Relaxed structures from a DFT study of gaseous PtOBr2; name: dibromooxoplatinum

They can include metastable forms and fragments. An ion may have rearranged or come apart. Learned potentials proposed many of the starting structures.

The neutral form of PtOBr2 (2 Br, 1 O and 1 Pt atoms, triplet), relaxed in ωB97X-D3(BJ):
4
pbc="F F F"
Pt 0.023 -0.029 0.079
O -0.468 0.566 -1.458
Br -1.829 0.156 1.526
Br 2.274 -0.693 -0.147

The cation of PtOBr2 (2 Br, 1 O and 1 Pt atoms, charge +1, doublet), relaxed in ωB97X-D3(BJ):
4
pbc="F F F"
Pt -0.127 -0.037 -0.133
O -1.268 -0.38 -1.327
Br 0.536 -1.574 1.392
Br 0.859 1.991 0.068

The anion of PtOBr2 (2 Br, 1 O and 1 Pt atoms, charge -1, doublet), relaxed in ωB97X-D3(BJ):
4
pbc="F F F"
Pt 0.063 -0.073 0.196
O -0.461 0.523 -1.412
Br -1.96 0.235 1.488
Br 2.358 -0.684 -0.272
